Relaxed point defects in ZrPd6Zn (P4/mmm)

Each is one defect in a periodic cell, named by the atoms that it adds and removes. Nearby atoms may have rearranged, and its site needn't be the most stable one. Unless it was free, the lattice is the bulk crystal's, which may come from another functional.

One interstitial He atom (HePd48Zn8Zr8), relaxed in r2SCAN with the lattice free:
65
Lattice="5.631 5.631 7.8064 5.631 -5.631 7.8064 22.524 0 15.6128" pbc="T T T"
Pd 2.835 0.147 3.869
Pd 4.215 -1.425 5.754
Pd 7.07 -1.421 5.909
Zr 5.645 0.003 7.794
Pd 8.466 0.143 7.771
Pd 5.783 2.814 7.805
Pd 7.003 -4.28 9.576
Pd 7.003 -1.354 9.576
Pd 9.929 -1.354 9.576
Pd 12.719 -1.438 9.829
Pd 9.845 1.436 9.829
Pd 9.845 4.191 9.829
He 8.466 -2.817 10.323
Pd 11.132 -2.817 11.675
Pd 8.466 -0.15 11.675
Zr 11.287 0.004 11.693
Pd 14.097 0.115 11.696
Zn 8.466 2.814 11.703
Pd 11.398 2.814 11.696
Pd 12.704 -4.198 13.56
Pd 12.704 -1.436 13.56
Pd 15.489 -1.436 13.56
Pd 9.846 1.422 13.56
Pd 12.701 1.418 13.715
Pd 15.492 1.418 13.715
Pd 15.492 4.21 13.715
Pd 18.31 -1.4 13.763
Zn 14.097 2.814 15.511
Zn 14.097 -2.817 15.584
Pd 16.779 -2.817 15.612
Pd 14.097 -0.146 15.577
Zr 11.276 -0.006 15.6
Zr 16.917 -0.006 15.6
Pd 19.728 0.131 15.612
Pd 17.057 2.814 15.577
Pd 15.56 1.351 17.382
Pd 18.34 -4.205 17.476
Pd 18.34 -1.43 17.476
Pd 21.115 -1.43 17.476
Pd 23.98 -1.44 17.636
Pd 18.35 1.435 17.636
Pd 21.105 1.435 17.636
Pd 21.105 4.193 17.636
Zn 19.728 -2.817 19.509
Pd 22.426 -2.817 19.503
Pd 19.728 -0.119 19.503
Zr 16.918 -0.007 19.5
Zr 22.537 -0.007 19.5
Zn 19.728 2.814 19.509
Pd 22.692 2.814 19.481
Zn 25.359 2.814 20.031
Pd 23.978 -4.209 21.367
Pd 23.978 -1.425 21.367
Pd 21.12 1.433 21.367
Pd 23.941 1.396 21.57
Pd 26.776 1.396 21.57
Pd 26.776 4.231 21.57
Zn 25.359 -2.817 23.39
Pd 28.029 -2.817 23.383
Pd 25.359 -0.135 23.418
Zr 22.548 0.003 23.407
Zn 25.359 2.814 23.406
Pd 26.746 1.426 25.282
Pd 29.611 1.436 25.442
Zr 28.168 0.004 27.306
